Relaxed surfaces of ScHf3N4 (Cmmm)

Miller indices refer to the conventional cell with roughly a = 9.0 Å, b = 6.4 Å, c = 3.2 Å. A slab's termination, or an adsorbate's site, needn't be the most stable one. Unless it was free, the lattice is the bulk crystal's, which may come from another functional.

A (131) slab (36 Hf, 48 N and 12 Sc atoms), relaxed in r2SCAN:
96
Lattice="6.3852 0 0 3.1805 16.5906 0 0 0 25.4296" pbc="T T F"
Sc 6.374 14.607 7.597
Hf 3.169 14.579 7.681
N 4.769 13.137 7.972
N 7.979 13.144 7.969
N 3.175 4.637 8.093
N 6.391 4.651 8.105
Hf 1.584 3.401 8.427
Hf 4.79 3.419 8.407
Hf 3.185 11.676 8.556
Hf 6.371 11.677 8.559
N 3.216 1.807 8.841
N 6.352 1.81 8.833
N 4.763 10.155 8.808
N 7.984 10.15 8.804
Sc 1.591 0.336 9.186
Hf 4.798 0.348 9.183
Hf 3.184 8.699 9.35
Sc 6.375 8.681 9.298
N 1.604 7.14 9.679
N 4.768 7.14 9.682
N 3.179 15.35 9.669
N 6.375 15.353 9.664
Hf 3.189 5.62 9.896
Hf 6.376 5.635 9.909
Hf 7.961 13.846 10.171
Hf 4.782 13.854 10.178
N 1.606 4.015 10.478
N 4.767 4.015 10.453
N 3.183 12.271 10.574
N 6.365 12.282 10.58
Hf 3.185 2.421 10.996
Sc 6.384 2.439 10.993
Sc 4.792 10.763 11.063
Hf 7.956 10.759 11.067
N 1.602 0.914 11.404
N 4.781 0.91 11.386
N 3.193 9.213 11.362
N 6.373 9.217 11.369
Hf 3.177 15.972 11.8
Hf 6.373 15.97 11.814
Hf 1.579 7.694 11.88
Hf 4.799 7.691 11.892
N 3.181 6.134 12.164
N 6.381 6.125 12.155
N 4.777 14.435 12.347
N 7.969 14.445 12.341
Hf 1.584 4.64 12.687
Sc 4.789 4.632 12.664
Hf 6.384 12.88 12.742
Sc 3.179 12.888 12.766
N 3.191 3.085 13.082
N 6.384 3.075 13.089
N 4.787 11.387 13.266
N 7.972 11.396 13.275
Hf 3.169 9.829 13.538
Hf 6.389 9.826 13.549
Hf 4.791 1.548 13.629
Hf 1.595 1.551 13.616
N 0.006 0.02 14.044
N 3.185 0.016 14.026
N 1.595 8.303 14.061
N 4.775 8.308 14.068
Sc 3.176 6.757 14.366
Hf 6.397 6.761 14.362
Hf 4.783 15.1 14.434
Sc 7.969 15.081 14.436
N 1.603 5.238 14.85
N 4.785 5.249 14.855
N 3.201 13.505 14.977
N 6.362 13.505 14.951
Hf 3.186 3.666 15.252
Hf 6.392 3.674 15.259
Hf 4.779 11.9 15.534
Hf 7.977 11.885 15.521
N 3.2 10.38 15.747
N 1.593 2.167 15.765
N 4.789 2.17 15.761
N 6.364 10.38 15.751
Hf 4.784 8.821 16.08
Sc 7.978 8.839 16.132
Sc 3.197 0.594 16.244
Hf 6.374 0.582 16.246
N 3.205 7.365 16.621
N 6.369 7.37 16.625
N 4.752 15.713 16.589
N 8.001 15.71 16.597
Hf 1.597 5.844 16.87
Hf 4.783 5.844 16.874
Hf 3.178 14.101 17.023
Hf 6.384 14.119 17.002
N 4.793 12.883 17.336
N 7.963 12.87 17.324
N 3.199 4.383 17.458
N 6.375 4.376 17.461
Hf 4.799 2.941 17.749
Sc 1.594 2.914 17.833

A (131) slab (18 Hf, 24 N and 6 Sc atoms), relaxed in r2SCAN with the first 20 atoms held:
48
Lattice="6.3852 0 0 -1.6023 8.2953 0 0 0 24.9946" pbc="T T F"
N 1.595 3.999 10.542
N 4.78 4.001 10.532
Sc -0.002 2.461 10.977
Hf 3.19 2.461 10.977
N 1.601 0.922 11.421
N 4.786 0.924 11.412
Hf 1.59 7.684 11.846
Hf 4.783 7.684 11.846
N -0.003 6.15 12.28
N 3.182 6.152 12.27
Hf 1.593 4.612 12.715
Sc 4.785 4.612 12.715
N 3.188 3.075 13.15
N 0.003 3.073 13.159
Hf 1.595 1.54 13.584
Hf 4.787 1.54 13.584
N 0.001 0.006 14.018
N 3.186 0.008 14.009
Hf -0.005 6.764 14.453
Sc 3.187 6.764 14.453
Sc 1.595 6.357 7.573
Hf 4.771 6.322 7.66
N -0.009 4.884 7.912
N 3.193 4.883 7.901
Hf 1.59 3.417 8.492
Hf 4.79 3.418 8.487
N -0.022 1.89 8.797
N 3.208 1.875 8.775
Sc 1.592 0.39 9.18
Hf 4.79 0.405 9.187
N 1.591 7.093 9.668
N 4.784 7.098 9.67
Hf 0.002 5.566 10.118
Hf 3.183 5.567 10.106
N 1.582 5.202 14.926
N 4.799 5.211 14.953
Hf -0.006 3.629 15.514
Hf 3.193 3.623 15.488
N 1.583 2.108 15.738
N 4.798 2.113 15.741
Hf -0.002 0.56 16.08
Sc 3.196 0.587 16.133
N -0.025 7.437 16.626
N 3.214 7.442 16.63
Hf 1.596 5.837 16.982
Hf 4.779 5.819 17.01
N 0.006 4.59 17.32
N 3.181 4.581 17.305
